Relaxed structures: MgAg2SiSe4

In MgAg2SiSe4, every Ag atom was replaced by Li, Na or Au. Each began in the structure of MgAg2SiSe4, and the atoms and the lattice relaxed within its symmetry.

MgAg2SiSe4 (I-42m), relaxed in SCAN (VASP):
{"group": "I-42m", "cell": {"a": 5.755, "c": 12.022}, "sites": [["Ag", "4d", 0, 0.5, 0.25], ["Mg", "2a", 0, 0, 0], ["Se", "8i", 0.2266, 0.2266, 0.6128], ["Si", "2b", 0, 0, 0.5]]}

MgAg2SiSe4 (I-42m), relaxed in HISS+SOC (our DFT code):
{"group": "I-42m", "cell": {"a": 5.763, "c": 12.103}, "sites": [["Ag", "4d", 0, 0.5, 0.25], ["Mg", "2a", 0, 0, 0], ["Se", "8i", 0.2251, 0.2251, 0.6109], ["Si", "2b", 0, 0, 0.5]]}

MgAg2SiSe4 (I-42m), relaxed in vdW-DF-cx (SIESTA):
{"group": "I-42m", "cell": {"a": 5.795, "c": 12.166}, "sites": [["Ag", "4d", 0, 0.5, 0.25], ["Mg", "2a", 0, 0, 0], ["Se", "8i", 0.2276, 0.2276, 0.6139], ["Si", "2b", 0, 0, 0.5]]}

MgLi2SiSe4 (I-42m), relaxed in SCAN (VASP):
{"group": "I-42m", "cell": {"a": 5.661, "c": 11.565}, "sites": [["Li", "4d", 0, 0.5, 0.25], ["Mg", "2a", 0, 0, 0], ["Se", "8i", 0.2261, 0.2261, 0.62], ["Si", "2b", 0, 0, 0.5]]}

MgLi2SiSe4 (I-42m), relaxed in HISS+SOC (our DFT code):
{"group": "I-42m", "cell": {"a": 5.666, "c": 11.559}, "sites": [["Li", "4d", 0, 0.5, 0.25], ["Mg", "2a", 0, 0, 0], ["Se", "8i", 0.2248, 0.2248, 0.6192], ["Si", "2b", 0, 0, 0.5]]}

MgNa2SiSe4 (I-42m), relaxed in HSE06 (our DFT code):
{"group": "I-42m", "cell": {"a": 5.723, "c": 13.459}, "sites": [["Mg", "2a", 0, 0, 0], ["Na", "4d", 0, 0.5, 0.25], ["Se", "8i", 0.2245, 0.2245, 0.6025], ["Si", "2b", 0, 0, 0.5]]}

MgNa2SiSe4 (I-42m), relaxed in SCAN (VASP):
{"group": "I-42m", "cell": {"a": 5.692, "c": 13.39}, "sites": [["Mg", "2a", 0, 0, 0], ["Na", "4d", 0, 0.5, 0.25], ["Se", "8i", 0.2253, 0.2253, 0.6034], ["Si", "2b", 0, 0, 0.5]]}

MgNa2SiSe4 (I-42m), relaxed in HISS+SOC (our DFT code):
{"group": "I-42m", "cell": {"a": 5.7, "c": 13.44}, "sites": [["Mg", "2a", 0, 0, 0], ["Na", "4d", 0, 0.5, 0.25], ["Se", "8i", 0.2241, 0.2241, 0.602], ["Si", "2b", 0, 0, 0.5]]}

MgAu2SiSe4 (I-42m), unstable to distortion according to a learned potential, relaxed in HSE06 (our DFT code):
{"group": "I-42m", "cell": {"a": 5.835, "c": 11.667}, "sites": [["Au", "4d", 0, 0.5, 0.25], ["Mg", "2a", 0, 0, 0], ["Se", "8i", 0.2263, 0.2263, 0.6145], ["Si", "2b", 0, 0, 0.5]]}

MgAu2SiSe4 (I-42m), unstable to distortion according to a learned potential, relaxed in BEEF-vdW (VASP):
{"group": "I-42m", "cell": {"a": 5.881, "c": 12.092}, "sites": [["Au", "4d", 0, 0.5, 0.25], ["Mg", "2a", 0, 0, 0], ["Se", "8i", 0.2271, 0.2271, 0.6131], ["Si", "2b", 0, 0, 0.5]]}

MgAu2SiSe4 (I-42m), unstable to distortion according to a learned potential, relaxed in SCAN (VASP):
{"group": "I-42m", "cell": {"a": 5.822, "c": 11.447}, "sites": [["Au", "4d", 0, 0.5, 0.25], ["Mg", "2a", 0, 0, 0], ["Se", "8i", 0.2274, 0.2274, 0.6169], ["Si", "2b", 0, 0, 0.5]]}

MgAu2SiSe4 (I-42m), unstable to distortion according to a learned potential, relaxed in HISS+SOC (our DFT code):
{"group": "I-42m", "cell": {"a": 5.825, "c": 11.505}, "sites": [["Au", "4d", 0, 0.5, 0.25], ["Mg", "2a", 0, 0, 0], ["Se", "8i", 0.2258, 0.2258, 0.6148], ["Si", "2b", 0, 0, 0.5]]}

MgAu2SiSe4 (I-42m), unstable to distortion according to a learned potential, relaxed in vdW-DF-cx (SIESTA):
{"group": "I-42m", "cell": {"a": 5.866, "c": 11.841}, "sites": [["Au", "4d", 0, 0.5, 0.25], ["Mg", "2a", 0, 0, 0], ["Se", "8i", 0.2283, 0.2283, 0.6154], ["Si", "2b", 0, 0, 0.5]]}

MgNa2SiSe4 (I-42m), held on the lattice of MgAg2SiSe4, relaxed in HSE06 (our DFT code):
{"group": "I-42m", "cell": {"a": 5.781, "c": 12.149}, "sites": [["Mg", "2a", 0, 0, 0], ["Na", "4d", 0, 0.5, 0.25], ["Se", "8i", 0.2256, 0.2256, 0.6067], ["Si", "2b", 0, 0, 0.5]]}

MgNa2SiSe4 (I-42m), held on the lattice of MgAg2SiSe4, relaxed in SCAN (VASP):
{"group": "I-42m", "cell": {"a": 5.755, "c": 12.022}, "sites": [["Mg", "2a", 0, 0, 0], ["Na", "4d", 0, 0.5, 0.25], ["Se", "8i", 0.2265, 0.2265, 0.6076], ["Si", "2b", 0, 0, 0.5]]}

MgNa2SiSe4 (I-42m), held on the lattice of MgAg2SiSe4, relaxed in HISS+SOC (our DFT code):
{"group": "I-42m", "cell": {"a": 5.763, "c": 12.103}, "sites": [["Mg", "2a", 0, 0, 0], ["Na", "4d", 0, 0.5, 0.25], ["Se", "8i", 0.2251, 0.2251, 0.6064], ["Si", "2b", 0, 0, 0.5]]}
